Relaxed structures from a DFT study of the reaction Ge (adatom) + In (top layer) → Ge (top layer) + In (adatom) (an adatom's exchange into the top layer) on clean InN(11-20)

They can include metastable forms and reference structures, such as a clean host or a free molecule. Learned potentials proposed many of the starting structures, and made any amorphous part.

A slab (GeH16In40N40), relaxed in r2SCAN+rVV10 with the first 32 atoms held:
97
Lattice="12.2549 0 0 0 11.4112 0 0 0 22.5" pbc="T T F"
H 4.277 2.294 6
H 10.405 2.294 6
H 1.85 5.147 6
H 7.978 5.147 6
H 4.277 8 6
H 10.405 8 6
H 1.85 10.852 6
H 7.978 10.852 6
H 1.5 2.487 6.607
H 7.627 2.487 6.607
H 4.628 5.34 6.607
H 10.755 5.34 6.607
H 1.5 8.193 6.607
H 7.627 8.193 6.607
H 4.628 11.046 6.607
H 10.755 11.046 6.607
In 1.021 0 7.436
In 7.149 0 7.436
N 1.021 2.165 7.436
N 7.149 2.165 7.436
In 5.106 2.853 7.436
In 11.234 2.853 7.436
N 5.106 5.018 7.436
N 11.234 5.018 7.436
In 1.021 5.706 7.436
In 7.149 5.706 7.436
N 1.021 7.87 7.436
N 7.149 7.87 7.436
In 5.106 8.558 7.436
In 11.234 8.558 7.436
N 5.106 10.723 7.436
N 11.234 10.723 7.436
In 4.048 0.026 9.193
In 10.2 0.04 9.202
N 4.11 2.192 9.224
N 10.248 2.205 9.234
In 2.07 2.88 9.2
In 8.204 2.876 9.198
N 2.003 5.047 9.236
N 8.154 5.04 9.227
In 10.189 5.748 9.198
In 4.041 5.756 9.177
N 4.117 7.915 9.236
N 10.236 7.908 9.228
In 2.071 8.603 9.19
In 8.202 8.613 9.182
N 1.999 10.765 9.246
N 8.154 10.774 9.227
N 5.085 5.038 10.922
In 7.107 5.764 10.921
N 1.007 7.887 10.943
N 7.188 7.915 10.946
N 5.107 10.784 10.942
In 7.154 0.041 10.991
In 1.013 0.052 11.038
N 1.048 2.223 10.978
N 7.188 2.223 10.989
In 5.123 2.871 10.97
In 11.255 2.9 10.984
N 11.171 5.072 10.999
In 0.984 5.719 10.987
In 5.141 8.621 11.005
In 11.227 8.613 10.982
N 11.219 10.775 10.971
In 4.051 5.767 12.689
N 4.085 7.893 12.718
In 2.08 8.616 12.662
In 10.251 0.057 12.813
N 4.108 2.177 12.774
N 10.217 2.228 12.765
In 2.06 2.825 12.825
In 8.197 2.885 12.813
N 2.055 5.014 12.771
N 8.083 5.104 12.836
In 10.184 5.756 12.837
N 10.216 7.907 12.791
In 8.16 8.59 12.781
N 8.218 10.733 12.753
N 2.039 10.769 12.795
In 4.094 11.388 12.793
Ge 6.888 5.883 14.019
In 6.988 0.116 14.314
In 5.369 2.979 14.276
In 11.46 2.971 14.343
N 5.322 5.067 14.312
In 0.858 5.851 14.322
N 6.993 7.62 14.303
In 11.418 8.807 14.319
N 5.176 10.598 14.427
N 11.223 5.032 14.543
N 1.088 7.922 14.53
N 11.259 10.828 14.548
N 1.083 2.165 14.582
N 7.241 2.159 14.574
In 1.054 0.062 14.731
In 5.03 8.49 14.659
In 2.51 9.228 15.814
